Relaxed surfaces of ZnRhSb (F-43m)

Miller indices refer to the conventional cell with roughly a = 6.0 Å. A slab's termination, or an adsorbate's site, needn't be the most stable one. Unless it was free, the lattice is the bulk crystal's, which may come from another functional.

A (111) slab (3 Rh, 3 Sb and 3 Zn atoms), relaxed in RPBE with the first 3 atoms held:
9
Lattice="4.3798 0 0 -2.1899 3.793 0 0 0 23.2802" pbc="T T F"
Zn 2.19 1.264 10.746
Rh 0 0 11.64
Sb 0 2.529 12.534
Zn 0 2.529 7.444
Rh 2.19 1.264 8.145
Sb 0 0 8.936
Zn 0 0 14.303
Rh 0 2.529 15.183
Sb 2.19 1.264 16.011

A (111) slab with O added as an adsorbate (1 O, 9 Rh, 9 Sb and 9 Zn atoms), relaxed in RPBE with the first 18 atoms held:
28
Lattice="0 7.586 0 -6.5697 3.793 0 0 0 23.2802" pbc="T T F"
Sb -2.19 1.264 6.019
Sb -4.38 5.057 6.019
Sb 0 5.057 6.019
Rh -4.38 2.529 6.847
Rh 0 2.529 6.847
Rh -2.19 6.322 6.847
Zn 0 0 7.727
Zn -2.19 3.793 7.727
Zn -4.38 7.586 7.727
Sb -4.38 2.529 9.496
Sb 0 2.529 9.496
Sb -2.19 6.322 9.496
Rh 0 0 10.39
Rh -2.19 3.793 10.39
Rh -4.38 7.586 10.39
Zn -2.19 1.264 11.284
Zn -4.38 5.057 11.284
Zn 0 5.057 11.284
Sb -2.098 3.79 13.094
Sb 0 7.506 13.093
Sb -4.471 7.583 13.094
Rh -4.368 5.005 13.818
Rh -2.201 8.798 13.818
Rh 0 5.073 14.196
Zn -4.277 2.55 14.602
Zn -2.292 6.343 14.602
Zn 0 2.16 14.981
O 0 3.866 15.742

A (111) slab with O added as an adsorbate (1 O, 9 Rh, 9 Sb and 9 Zn atoms), relaxed in RPBE with the first 18 atoms held:
28
Lattice="0 7.586 0 -6.5697 3.793 0 0 0 23.2802" pbc="T T F"
Sb -2.19 1.264 6.019
Sb -4.38 5.057 6.019
Sb 0 5.057 6.019
Rh -4.38 2.529 6.847
Rh 0 2.529 6.847
Rh -2.19 6.322 6.847
Zn 0 0 7.727
Zn -2.19 3.793 7.727
Zn -4.38 7.586 7.727
Sb -4.38 2.529 9.496
Sb 0 2.529 9.496
Sb -2.19 6.322 9.496
Rh 0 0 10.39
Rh -2.19 3.793 10.39
Rh -4.38 7.586 10.39
Zn -2.19 1.264 11.284
Zn -4.38 5.057 11.284
Zn 0 5.057 11.284
Sb -4.385 7.57 13.045
Sb -2.169 3.667 13.089
Sb -6.493 3.79 13.196
Rh -0.017 5.033 13.847
Rh -4.256 5.054 13.849
Rh -2.262 8.704 13.94
Zn -4.382 10.064 14.576
Zn -2.129 6.2 14.709
Zn -6.395 6.581 14.937
O -0.468 1.027 15.15

A (111) slab with O added as an adsorbate (1 O, 9 Rh, 9 Sb and 9 Zn atoms), relaxed in RPBE with the first 18 atoms held:
28
Lattice="0 7.586 0 -6.5697 3.793 0 0 0 23.2802" pbc="T T F"
Sb -2.19 1.264 6.019
Sb -4.38 5.057 6.019
Sb 0 5.057 6.019
Rh -4.38 2.529 6.847
Rh 0 2.529 6.847
Rh -2.19 6.322 6.847
Zn 0 0 7.727
Zn -2.19 3.793 7.727
Zn -4.38 7.586 7.727
Sb -4.38 2.529 9.496
Sb 0 2.529 9.496
Sb -2.19 6.322 9.496
Rh 0 0 10.39
Rh -2.19 3.793 10.39
Rh -4.38 7.586 10.39
Zn -2.19 1.264 11.284
Zn -4.38 5.057 11.284
Zn 0 5.057 11.284
Sb -2.221 3.727 13.088
Sb -4.349 7.52 13.088
Sb 0 7.529 13.106
Rh 0 5.031 13.828
Rh -4.364 4.951 13.908
Rh -2.206 8.744 13.908
Zn -2.178 6.209 14.605
Zn -4.392 10.002 14.605
Zn 0 2.864 14.964
O 0 1.004 15.066

A (111) slab with O added as an adsorbate (1 O, 9 Rh, 9 Sb and 9 Zn atoms), relaxed in RPBE with the first 18 atoms held:
28
Lattice="0 7.586 0 -6.5697 3.793 0 0 0 23.2802" pbc="T T F"
Sb -2.19 1.264 6.019
Sb -4.38 5.057 6.019
Sb 0 5.057 6.019
Rh -4.38 2.529 6.847
Rh 0 2.529 6.847
Rh -2.19 6.322 6.847
Zn 0 0 7.727
Zn -2.19 3.793 7.727
Zn -4.38 7.586 7.727
Sb -4.38 2.529 9.496
Sb 0 2.529 9.496
Sb -2.19 6.322 9.496
Rh 0 0 10.39
Rh -2.19 3.793 10.39
Rh -4.38 7.586 10.39
Zn -2.19 1.264 11.284
Zn -4.38 5.057 11.284
Zn 0 5.057 11.284
Sb -0.033 7.578 12.973
Sb -2.244 3.807 13.105
Sb -4.423 7.584 13.167
Rh -2.173 1.269 13.822
Rh -4.415 5.022 13.943
Rh -0.061 5.05 13.98
Zn -2.222 6.332 14.63
Zn -0.056 2.625 15.025
Zn -6.144 10.726 15.69
O -5.604 4.983 15.844

A (111) slab with CO added as an adsorbate (1 C, 1 O, 9 Rh, 9 Sb and 9 Zn atoms), relaxed in RPBE with the first 18 atoms held:
29
Lattice="0 7.586 0 -6.5697 3.793 0 0 0 23.2802" pbc="T T F"
Sb -2.19 1.264 6.019
Sb -4.38 5.057 6.019
Sb 0 5.057 6.019
Rh -4.38 2.529 6.847
Rh 0 2.529 6.847
Rh -2.19 6.322 6.847
Zn 0 0 7.727
Zn -2.19 3.793 7.727
Zn -4.38 7.586 7.727
Sb -4.38 2.529 9.496
Sb 0 2.529 9.496
Sb -2.19 6.322 9.496
Rh 0 0 10.39
Rh -2.19 3.793 10.39
Rh -4.38 7.586 10.39
Zn -2.19 1.264 11.284
Zn -4.38 5.057 11.284
Zn 0 5.057 11.284
Sb -6.493 3.834 13.134
Sb -2.264 3.835 13.134
Sb -4.377 7.501 13.134
Rh -2.187 1.263 13.806
Rh -6.569 8.848 13.806
Rh -4.377 5.055 14.548
Zn -0.051 2.558 14.628
Zn -2.134 6.352 14.628
Zn -4.378 10.05 14.631
C -4.376 5.065 16.427
O -4.366 5.067 17.592

A (111) slab with CO added as an adsorbate (1 C, 1 O, 9 Rh, 9 Sb and 9 Zn atoms), relaxed in RPBE with the first 18 atoms held:
29
Lattice="0 7.586 0 -6.5697 3.793 0 0 0 23.2802" pbc="T T F"
Zn -4.38 2.529 6.194
Zn 0 2.529 6.194
Zn -2.19 6.322 6.194
Rh -2.19 1.264 6.895
Rh -4.38 5.057 6.895
Rh 0 5.057 6.895
Sb 0 0 7.686
Sb -2.19 3.793 7.686
Sb -4.38 7.586 7.686
Zn -2.19 1.264 9.496
Zn -4.38 5.057 9.496
Zn 0 5.057 9.496
Rh 0 0 10.39
Rh -2.19 3.793 10.39
Rh -4.38 7.586 10.39
Sb -4.38 2.529 11.284
Sb 0 2.529 11.284
Sb -2.19 6.322 11.284
Zn -6.447 3.722 13.066
Zn -2.313 3.722 13.066
Zn -4.38 7.728 13.066
Rh -0.001 2.529 13.872
Rh -2.19 6.322 13.872
Rh -4.381 2.529 14.455
Sb -2.047 1.182 14.799
Sb -0.145 4.974 14.799
Sb -4.38 5.224 14.799
C -4.381 2.529 16.318
O -4.382 2.529 17.482

A (111) slab (9 Rh, 9 Sb and 9 Zn atoms), relaxed in RPBE with the first 18 atoms held:
27
Lattice="0 7.586 0 -6.5697 3.793 0 0 0 23.2802" pbc="T T F"
Sb -2.19 1.264 6.019
Sb -4.38 5.057 6.019
Sb 0 5.057 6.019
Rh -4.38 2.529 6.847
Rh 0 2.529 6.847
Rh -2.19 6.322 6.847
Zn 0 0 7.727
Zn -2.19 3.793 7.727
Zn -4.38 7.586 7.727
Sb -4.38 2.529 9.496
Sb 0 2.529 9.496
Sb -2.19 6.322 9.496
Rh 0 0 10.39
Rh -2.19 3.793 10.39
Rh -4.38 7.586 10.39
Zn -2.19 1.264 11.284
Zn -4.38 5.057 11.284
Zn 0 5.057 11.284
Sb -6.569 3.793 13.103
Sb -2.19 3.793 13.103
Sb -4.38 7.585 13.103
Rh -2.19 1.264 13.876
Rh -4.38 5.057 13.879
Rh 0 5.057 13.876
Zn -0.001 2.529 14.578
Zn -2.189 6.322 14.578
Zn -4.38 10.113 14.577
